Relaxed structures from a DFT study of interstitial F at the threading mixed (a+c) dislocation in GaN (P63mc)

They can include metastable forms and reference structures, such as a clean host or a free molecule. Learned potentials proposed many of the starting structures, and made any amorphous part.

The defect in the dipole's cell (FGa336N336, charge +2, net moment 1 μB), relaxed in r2SCAN:
673
Lattice="19.2073 -19.3712 2.4399 18.9034 19.3712 -3.2153 0 0 10.3674" pbc="T T T"
N 16.985 11.969 -1.851
N 21.715 9.228 -1.786
N 20.183 11.987 -1.761
N 23.343 12.012 -1.808
N 15.531 14.8 -1.794
N 18.744 14.762 -1.659
N 21.926 14.772 -1.645
Ga 28.034 7.493 -1.543
Ga 13.714 10.096 -1.505
N 17.437 17.559 -1.46
Ga 15.308 7.257 -1.362
Ga 26.449 10.194 -1.396
N 20.617 17.54 -1.442
Ga 16.912 10.096 -1.258
Ga 15.383 12.909 -1.283
Ga 26.603 4.768 -1.159
Ga 24.903 7.46 -1.225
Ga 20.12 10.139 -1.15
Ga 23.298 10.181 -1.194
Ga 24.941 12.936 -1.202
Ga 18.55 7.345 -1.138
Ga 21.748 7.409 -1.096
Ga 18.591 12.894 -1.123
Ga 21.78 12.919 -1.097
Ga 23.483 4.691 -0.954
Ga 17.173 15.68 -1
Ga 20.323 4.623 -0.917
Ga 20.365 15.675 -0.944
Ga 28.6 2.145 -0.83
Ga 35.32 0.951 -0.671
Ga 32.171 1.247 -0.694
Ga 25.4 2.011 -0.713
Ga 19.067 18.445 -0.728
Ga 19.133 1.828 -0.625
Ga 22.277 1.894 -0.638
N 32.597 4.835 -0.449
Ga 21.048 -0.915 -0.289
Ga 24.169 -0.851 -0.324
Ga 27.106 -0.567 -0.319
N 7.075 4.637 -0.269
Ga 34.167 3.783 -0.163
Ga 12.851 0.531 -0.128
N 10.356 4.561 -0.095
Ga 9.879 0.839 0.031
Ga 3.555 0.921 0.042
Ga 6.724 0.914 0.036
N 8.863 7.382 -0.031
Ga 26.294 -3.608 0.11
N 29.518 4.866 0.209
N 10.534 10.171 0.16
N 31.539 -4.544 0.328
Ga 16.812 -3.795 0.312
Ga 5.436 3.693 0.266
Ga 8.65 3.656 0.341
N 12.126 7.292 0.253
N 13.736 4.38 0.427
N 27.965 7.514 0.397
Ga 28.086 -6.384 0.465
Ga 7.207 6.458 0.475
N 13.741 10.127 0.464
N 26.401 10.211 0.547
Ga 29.859 -3.686 0.641
Ga 11.93 3.558 0.571
Ga 31.192 4.27 0.607
N 15.337 7.254 0.61
N 12.218 -4.754 0.711
Ga 10.429 6.391 0.668
N 24.881 7.445 0.72
N 16.924 10.108 0.706
N 15.384 12.943 0.683
N 24.893 12.965 0.746
Ga 15.414 -6.576 0.821
Ga 31.372 -6.444 0.847
N 26.577 4.726 0.781
Ga 29.592 6.679 0.842
N 18.566 7.326 0.824
N 20.115 10.141 0.806
N 23.274 10.185 0.755
N 18.576 12.916 0.836
N 33.466 -1.712 0.944
N 30.331 -1.527 0.934
N 17.128 4.492 0.929
N 21.753 7.389 0.857
Ga 12.097 9.164 0.914
N 21.749 12.94 0.855
N 20.357 4.586 1.042
N 23.51 4.645 0.996
Ga 13.682 6.262 1.043
Ga 28.015 9.32 1.032
N 17.13 15.716 0.962
N 20.319 15.708 1.012
N 28.706 2.051 1.125
Ga 13.736 11.987 1.135
N 7.555 -7.363 1.213
N 9.23 -4.649 1.249
Ga 13.861 -4.047 1.174
N 25.505 1.907 1.243
Ga 15.298 9.138 1.216
N 19.015 18.489 1.226
Ga 12.288 -6.564 1.315
Ga 33.177 -3.61 1.264
N 35.317 0.998 1.286
N 32.093 1.189 1.258
N 16.014 1.632 1.349
N 19.173 1.781 1.334
N 22.336 1.848 1.319
Ga 26.49 6.578 1.283
Ga 24.875 9.28 1.319
Ga 28.174 3.894 1.354
Ga 16.96 6.384 1.412
Ga 18.519 9.194 1.41
Ga 21.716 9.241 1.445
Ga 16.952 11.965 1.369
Ga 23.341 12.012 1.427
Ga 15.466 14.776 1.431
Ga 10.699 -9.211 1.471
N 6.161 -4.59 1.48
Ga 20.188 6.457 1.544
Ga 23.361 6.508 1.502
Ga 20.164 11.983 1.467
N 11.203 -1.976 1.555
N 24.252 -0.901 1.629
N 27.403 -0.807 1.563
Ga 15.587 3.505 1.578
Ga 18.708 14.743 1.564
Ga 21.903 14.758 1.585
N 4.887 -1.821 1.749
N 8.053 -1.838 1.673
N 14.769 -1.37 1.698
N 17.915 -1.057 1.721
N 21.095 -0.957 1.667
Ga 35.108 -0.892 1.706
Ga 31.97 -0.751 1.736
Ga 18.802 3.652 1.741
Ga 25.117 3.777 1.659
Ga 9.169 -6.484 1.759
Ga 10.836 -3.813 1.835
N 12.836 0.568 1.802
Ga 21.984 3.716 1.759
N 34.102 3.807 1.767
Ga 17.402 17.525 1.763
Ga 20.586 17.516 1.785
N 19.904 -3.744 2.028
N 23.074 -3.698 1.973
N 3.578 0.948 1.997
N 6.748 0.946 1.991
N 9.894 0.886 1.982
Ga 23.964 0.981 2.037
Ga 27.183 1.121 1.968
N 23.061 -14.723 2.123
Ga 7.768 -3.696 2.119
N 26.298 -3.652 2.062
Ga 17.669 0.831 2.101
Ga 20.803 0.92 2.077
Ga 33.802 1.935 2.059
Ga 30.481 1.962 2.06
N 19.889 -14.72 2.175
N 21.649 -6.477 2.208
N 24.849 -6.441 2.225
Ga 4.631 -3.68 2.243
Ga 14.657 0.574 2.246
N 5.46 3.722 2.223
N 21.632 -11.974 2.271
N 24.829 -11.968 2.271
N 23.285 -9.214 2.284
N 16.793 -3.879 2.25
Ga 28.988 -1.782 2.316
N 8.68 3.698 2.304
N 16.774 -14.656 2.353
N 18.477 -11.964 2.414
N 20.107 -9.24 2.36
N 26.497 -9.205 2.368
N 18.496 -6.531 2.371
N 28.077 -6.446 2.42
Ga 19.56 -1.879 2.442
Ga 22.716 -1.827 2.395
Ga 25.861 -1.771 2.375
Ga 12.88 -1.398 2.4
Ga 9.703 -1 2.379
Ga 6.514 -0.925 2.444
N 31.045 3.826 2.412
N 7.23 6.486 2.435
Ga 19.592 -18.456 2.504
N 29.605 -3.723 2.53
Ga 16.398 -2.034 2.528
Ga 3.336 -0.919 2.479
N 11.961 3.591 2.529
N 16.954 -9.244 2.602
N 10.462 6.419 2.635
Ga 21.467 -15.685 2.714
N 15.352 -11.911 2.713
Ga 21.516 -4.614 2.707
Ga 24.697 -4.57 2.721
Ga 11.562 1.692 2.718
Ga 2.029 1.846 2.72
Ga 8.379 1.815 2.727
Ga 5.202 1.851 2.708
Ga 18.331 -15.681 2.81
N 15.358 -6.552 2.759
N 31.377 -6.4 2.801
Ga 32.698 4.685 2.824
N 29.544 6.584 2.777
Ga 20.064 -12.917 2.93
Ga 23.221 -12.909 2.859
Ga 21.707 -10.149 2.946
Ga 24.879 -10.133 2.941
Ga 23.257 -7.363 2.874
Ga 18.409 -4.677 2.859
Ga 27.928 -4.585 2.916
N 12.122 9.175 2.885
N 13.799 -9.223 2.986
Ga 20.106 -7.404 2.957
Ga 26.45 -7.354 2.97
N 13.743 -3.776 2.994
Ga 7.093 4.608 2.953
N 13.738 6.279 3.02
N 27.973 9.279 2.971
Ga 16.944 -12.881 3.148
Ga 18.563 -10.157 3.107
Ga 28.089 -10.14 3.085
Ga 10.357 4.517 3.118
N 13.736 12.027 3.101
N 12.21 -11.869 3.164
Ga 16.986 -7.428 3.225
Ga 29.701 -7.332 3.236
N 33.117 -3.57 3.217
N 26.443 6.527 3.224
Ga 8.85 7.363 3.186
N 15.322 9.147 3.184
N 12.226 -6.514 3.255
Ga 15.333 -4.713 3.321
N 28.087 3.793 3.296
N 24.851 9.26 3.265
N 16.963 11.985 3.334
Ga 15.43 -10.118 3.422
N 10.642 -9.185 3.412
Ga 31.42 -4.541 3.433
N 16.985 6.368 3.375
N 18.532 9.192 3.369
N 21.712 9.229 3.397
Ga 10.498 10.16 3.373
N 20.174 11.991 3.423
N 23.339 12.013 3.376
N 15.454 14.834 3.399
N 15.54 3.511 3.521
Ga 29.665 4.821 3.478
N 20.181 6.432 3.5
N 23.333 6.475 3.45
Ga 12.083 7.271 3.462
N 18.72 14.769 3.525
N 21.918 14.774 3.539
Ga 13.856 -12.744 3.55
N 25.054 3.726 3.6
Ga 28.031 7.497 3.644
Ga 13.853 -7.425 3.651
N 9.109 -6.448 3.701
N 35.059 -0.835 3.663
N 32.001 -0.597 3.672
N 18.767 3.62 3.699
N 21.94 3.671 3.711
Ga 13.761 4.398 3.658
Ga 13.696 10.123 3.674
N 20.611 17.541 3.741
N 17.419 17.566 3.722
Ga 12.274 -10.071 3.838
N 10.742 -3.733 3.77
Ga 15.303 7.267 3.82
Ga 26.447 10.195 3.788
N 27.056 1.068 3.895
N 30.288 1.466 3.88
Ga 16.902 10.107 3.924
Ga 15.351 12.932 3.897
Ga 12.361 -4.712 3.958
N 20.749 0.868 4.029
N 23.895 0.923 3.99
N 33.827 2.074 4.004
Ga 26.598 4.77 4.021
Ga 18.546 7.349 4.045
Ga 24.9 7.461 3.959
Ga 20.116 10.142 4.033
Ga 23.296 10.182 3.989
Ga 24.938 12.936 3.982
Ga 10.716 -7.39 4.105
N 7.701 -3.649 4.065
N 17.623 0.787 4.051
Ga 17.08 4.546 4.141
Ga 21.747 7.409 4.087
Ga 18.579 12.899 4.06
Ga 21.776 12.92 4.086
N 4.575 -3.641 4.194
Ga 33.405 -1.758 4.158
N 28.897 -1.636 4.24
N 14.619 0.544 4.178
Ga 23.484 4.686 4.226
Ga 17.141 15.691 4.18
Ga 20.355 15.676 4.239
N 22.662 -1.881 4.348
N 25.796 -1.824 4.32
N 12.828 -1.331 4.336
N 9.644 -0.949 4.338
Ga 20.322 4.624 4.266
N 19.511 -1.937 4.397
N 3.28 -0.878 4.434
N 6.454 -0.879 4.399
Ga 28.568 2.166 4.362
N 19.606 -18.424 4.46
Ga 7.576 -7.358 4.455
Ga 9.257 -4.675 4.493
N 16.398 -2.114 4.479
Ga 30.268 -0.386 4.509
Ga 35.328 0.955 4.512
Ga 32.222 1.243 4.524
Ga 22.279 1.89 4.544
Ga 25.411 1.984 4.46
Ga 19.062 18.449 4.454
Ga 15.986 1.709 4.572
Ga 19.133 1.829 4.558
N 21.48 -15.659 4.668
N 21.475 -4.654 4.661
Ga 6.151 -4.605 4.717
N 24.686 -4.595 4.686
Ga 27.243 -0.685 4.73
N 11.5 1.776 4.676
N 1.98 1.889 4.673
N 5.157 1.893 4.663
N 8.34 1.864 4.684
N 18.322 -15.653 4.76
N 23.232 -12.887 4.814
N 23.249 -7.372 4.83
N 18.337 -4.736 4.805
Ga 11.148 -2.067 4.788
N 32.558 4.781 4.751
N 20.053 -12.902 4.88
N 21.696 -10.144 4.897
N 24.893 -10.115 4.9
N 20.067 -7.424 4.905
N 26.477 -7.329 4.936
N 27.942 -4.525 4.887
Ga 8.021 -1.874 4.9
Ga 14.739 -1.287 4.935
Ga 17.884 -0.994 4.943
Ga 21.049 -0.915 4.893
Ga 24.186 -0.856 4.865
N 7.075 4.639 4.915
Ga 4.857 -1.845 4.978
Ga 34.161 3.771 5.027
N 16.898 -12.879 5.091
N 18.525 -10.163 5.053
N 28.113 -10.123 5.05
Ga 12.851 0.532 5.056
N 10.355 4.562 5.089
Ga 18.07 -17.519 5.213
N 16.918 -7.465 5.169
N 29.718 -7.31 5.208
Ga 23.03 -3.666 5.2
Ga 29.541 -3.461 5.223
Ga 9.878 0.84 5.214
Ga 3.556 0.921 5.226
Ga 6.723 0.914 5.22
N 8.864 7.387 5.153
N 15.219 -4.804 5.259
Ga 19.88 -3.706 5.261
Ga 26.243 -3.608 5.274
N 10.538 10.18 5.344
Ga 19.941 -14.758 5.409
Ga 23.097 -14.751 5.352
N 15.365 -10.156 5.363
Ga 21.642 -6.457 5.44
Ga 24.824 -6.423 5.449
N 31.315 -4.457 5.369
Ga 5.436 3.694 5.449
N 29.551 4.848 5.409
N 12.125 7.293 5.436
N 13.759 -12.85 5.49
Ga 21.66 -11.989 5.504
Ga 24.839 -11.979 5.497
Ga 23.287 -9.21 5.514
Ga 16.809 -3.795 5.497
Ga 8.649 3.657 5.525
Ga 16.835 -14.732 5.585
Ga 20.128 -9.237 5.597
Ga 26.486 -9.196 5.591
N 13.779 -7.464 5.591
Ga 18.512 -6.506 5.613
Ga 28.051 -6.378 5.649
N 13.735 4.38 5.61
N 27.976 7.507 5.582
N 13.745 10.12 5.643
Ga 18.522 -11.992 5.652
Ga 7.208 6.461 5.658
N 26.404 10.209 5.731
N 12.213 -10.115 5.776
Ga 16.995 -9.261 5.846
Ga 11.929 3.558 5.754
Ga 31.181 4.116 5.843
N 15.337 7.253 5.792
N 12.217 -4.754 5.895
Ga 10.429 6.392 5.852
N 24.878 7.452 5.903
N 16.925 10.107 5.888
N 23.273 10.188 5.938
N 15.396 12.94 5.864
N 24.895 12.964 5.93
Ga 15.406 -11.967 5.962
N 10.653 -7.414 6.044
Ga 15.413 -6.576 6.005
Ga 31.299 -6.347 5.995
N 26.566 4.747 5.961
Ga 29.607 6.664 6.026
N 18.565 7.326 6.007
N 21.748 7.394 6.04
N 20.114 10.142 5.989
N 18.58 12.917 6.019
N 21.751 12.941 6.039
N 33.409 -1.669 6.123
N 17.125 4.491 6.111
Ga 12.1 9.164 6.096
N 17.143 15.721 6.14
Ga 13.856 -9.25 6.23
N 20.35 4.588 6.224
N 23.493 4.66 6.175
Ga 13.682 6.262 6.226
Ga 28.02 9.315 6.214
N 20.324 15.71 6.194
N 28.61 2.109 6.292
Ga 13.753 11.973 6.303
Ga 12.282 -11.902 6.406
N 7.553 -7.362 6.397
N 9.229 -4.649 6.433
Ga 13.86 -4.046 6.358
Ga 33.058 -3.562 6.436
N 30.267 -0.218 6.41
N 32.269 1.387 6.447
N 25.438 1.953 6.415
Ga 15.302 9.134 6.397
N 19.022 18.492 6.408
Ga 12.288 -6.564 6.499
N 35.349 1.019 6.474
N 16.011 1.632 6.533
N 19.165 1.781 6.517
N 22.316 1.853 6.501
Ga 28.164 3.926 6.546
Ga 26.489 6.591 6.466
Ga 24.874 9.285 6.503
Ga 16.959 6.383 6.594
Ga 18.52 9.193 6.592
Ga 21.716 9.244 6.629
Ga 16.96 11.961 6.551
Ga 23.342 12.013 6.611
Ga 15.495 14.77 6.602
Ga 10.699 -9.211 6.656
N 6.158 -4.59 6.664
N 11.201 -1.976 6.738
N 27.201 -0.669 6.678
Ga 20.185 6.458 6.727
Ga 23.356 6.517 6.685
Ga 20.166 11.983 6.65
Ga 18.716 14.743 6.746
N 24.225 -0.895 6.821
Ga 15.586 3.505 6.762
Ga 25.098 3.806 6.837
Ga 21.906 14.758 6.768
Ga 9.168 -6.484 6.942
N 4.884 -1.821 6.933
N 8.052 -1.838 6.857
N 14.767 -1.372 6.881
N 17.91 -1.058 6.905
N 21.083 -0.957 6.85
Ga 35.101 -0.869 6.885
Ga 32.045 -0.571 6.942
Ga 18.798 3.653 6.924
Ga 21.976 3.72 6.941
Ga 17.415 17.526 6.947
Ga 10.835 -3.813 7.019
Ga 28.909 -1.298 6.997
N 12.835 0.567 6.985
N 34.139 3.872 6.962
Ga 20.591 17.517 6.968
N 29.99 -2.835 7.08
Ga 27.086 1.202 7.121
Ga 30.389 1.648 7.14
N 18.025 -17.465 7.166
N 19.907 -3.746 7.214
N 23.085 -3.696 7.16
N 3.582 0.947 7.181
N 6.749 0.945 7.174
N 9.894 0.885 7.166
Ga 23.938 0.988 7.217
N 23.061 -14.721 7.307
Ga 7.766 -3.696 7.303
N 26.349 -3.617 7.254
Ga 17.665 0.83 7.285
Ga 20.792 0.92 7.259
Ga 33.873 2.015 7.271
N 19.887 -14.72 7.359
N 21.652 -6.478 7.392
N 24.858 -6.43 7.409
N 16.794 -3.881 7.435
Ga 4.626 -3.68 7.426
Ga 14.655 0.573 7.43
N 5.462 3.723 7.407
N 16.763 -14.665 7.529
N 21.632 -11.972 7.455
N 24.831 -11.963 7.456
N 20.106 -9.241 7.544
N 23.288 -9.208 7.469
N 8.68 3.698 7.488
N 18.472 -11.968 7.597
N 26.505 -9.19 7.554
N 18.495 -6.534 7.556
N 28.099 -6.391 7.622
Ga 19.555 -1.881 7.626
Ga 22.703 -1.827 7.574
Ga 25.848 -1.745 7.56
Ga 12.878 -1.398 7.584
Ga 9.702 -1 7.563
Ga 6.512 -0.925 7.627
N 7.232 6.488 7.618
Ga 19.595 -18.456 7.687
Ga 16.396 -2.036 7.712
Ga 3.333 -0.919 7.662
N 11.961 3.59 7.712
N 31.038 3.751 7.667
N 16.948 -9.252 7.787
N 10.463 6.419 7.818
Ga 21.467 -15.684 7.897
N 15.336 -11.931 7.902
N 15.358 -6.555 7.943
Ga 21.525 -4.614 7.891
Ga 24.729 -4.556 7.901
Ga 11.561 1.692 7.902
Ga 2.036 1.848 7.904
Ga 8.379 1.815 7.911
Ga 5.204 1.852 7.892
Ga 18.327 -15.68 7.992
Ga 23.223 -12.906 8.043
N 31.408 -6.386 7.982
Ga 18.41 -4.679 8.043
N 29.794 -3.822 7.967
Ga 32.674 4.691 7.992
N 29.544 6.577 7.961
Ga 20.063 -12.917 8.113
Ga 21.709 -10.146 8.129
Ga 24.884 -10.124 8.125
Ga 20.108 -7.404 8.14
Ga 23.264 -7.356 8.058
Ga 7.094 4.609 8.136
N 12.13 9.168 8.069
N 13.799 -9.226 8.169
Ga 26.466 -7.332 8.15
Ga 27.99 -4.54 8.196
N 13.744 -3.777 8.178
N 13.74 6.275 8.204
N 27.973 9.277 8.154
Ga 16.939 -12.886 8.33
N 12.21 -11.871 8.343
Ga 18.562 -10.16 8.29
Ga 28.094 -10.133 8.269
Ga 10.357 4.517 8.301
N 13.786 11.981 8.277
Ga 16.984 -7.433 8.409
Ga 29.73 -7.322 8.413
N 12.227 -6.515 8.438
N 33.14 -3.571 8.407
N 26.445 6.526 8.409
Ga 8.852 7.363 8.37
N 15.336 9.13 8.367
N 24.853 9.259 8.449
Ga 15.334 -4.716 8.505
N 28.082 3.78 8.493
Ga 15.423 -10.131 8.605
N 10.645 -9.187 8.596
Ga 29.672 4.797 8.635
N 16.99 6.362 8.559
N 23.333 6.477 8.634
Ga 12.085 7.265 8.646
N 18.539 9.185 8.553
Ga 10.506 10.153 8.557
Ga 13.833 -12.785 8.733
Ga 31.511 -4.578 8.746
N 15.541 3.509 8.706
N 20.183 6.43 8.683
Ga 13.853 -7.428 8.835
N 35.077 -0.831 8.839
N 25.05 3.74 8.783
Ga 13.762 4.396 8.843
N 9.11 -6.449 8.885
N 32.074 -0.597 8.866
N 18.769 3.618 8.883
N 21.94 3.673 8.896
Ga 12.276 -10.078 9.022
N 10.743 -3.734 8.954
F 28.689 -1.351 9.048
Ga 12.361 -4.714 9.141
N 27.044 1.099 9.095
N 30.246 1.305 9.078
N 7.702 -3.649 9.249
N 17.624 0.786 9.235
N 20.751 0.867 9.214
N 23.896 0.932 9.176
N 33.805 2.084 9.232
Ga 10.717 -7.392 9.288
Ga 17.082 4.543 9.326
N 4.577 -3.642 9.377
Ga 33.448 -1.777 9.35
N 14.619 0.543 9.362
N 22.664 -1.884 9.53
N 25.824 -1.806 9.52
N 12.829 -1.331 9.52
N 9.645 -0.95 9.522
N 19.618 -18.422 9.643
Ga 7.578 -7.359 9.639
N 19.513 -1.937 9.581
N 3.283 -0.878 9.616
N 6.456 -0.879 9.582
Ga 9.258 -4.676 9.677
N 16.399 -2.114 9.663
Ga 30.36 -0.562 9.689
N 21.488 -4.651 9.845
Ga 15.986 1.708 9.756
N 5.157 1.892 9.847
N 21.486 -15.657 9.851
N 18.333 -15.643 9.943
Ga 6.153 -4.606 9.9
N 24.727 -4.581 9.864
N 11.501 1.776 9.859
N 1.979 1.889 9.858
N 8.34 1.863 9.867
N 23.236 -12.884 9.997
N 23.261 -7.364 10.014
N 18.342 -4.735 9.988
Ga 11.149 -2.067 9.972
N 20.058 -12.896 10.063
N 21.702 -10.139 10.081
N 24.901 -10.108 10.083
N 20.073 -7.419 10.088
N 26.5 -7.31 10.115
Ga 8.022 -1.875 10.084
Ga 14.739 -1.287 10.119
Ga 17.885 -0.994 10.127
N 18.531 -10.154 10.235
N 28.119 -10.12 10.234
N 28.091 -4.439 10.168
Ga 4.859 -1.845 10.161
N 16.911 -12.856 10.273
Ga 18.09 -17.51 10.398
N 16.92 -7.462 10.352
N 29.757 -7.311 10.386
N 15.221 -4.804 10.442
Ga 19.887 -3.706 10.444
Ga 23.048 -3.667 10.382
Ga 23.101 -14.749 10.536
N 15.367 -10.151 10.546
Ga 19.949 -14.753 10.592
Ga 21.649 -6.454 10.624
Ga 24.839 -6.415 10.633
N 13.757 -12.84 10.67
Ga 21.665 -11.985 10.687
Ga 24.843 -11.975 10.68
Ga 23.293 -9.205 10.697
Ga 16.861 -14.7 10.776
Ga 18.532 -11.98 10.836
Ga 20.134 -9.232 10.78
Ga 26.494 -9.189 10.774
N 13.78 -7.464 10.775
Ga 18.515 -6.504 10.796
N 12.212 -10.115 10.961
Ga 16.997 -9.258 11.028
Ga 15.405 -11.963 11.138
N 10.653 -7.414 11.227
Ga 13.856 -9.251 11.413
Ga 12.279 -11.904 11.588
N 18.019 -17.463 12.352
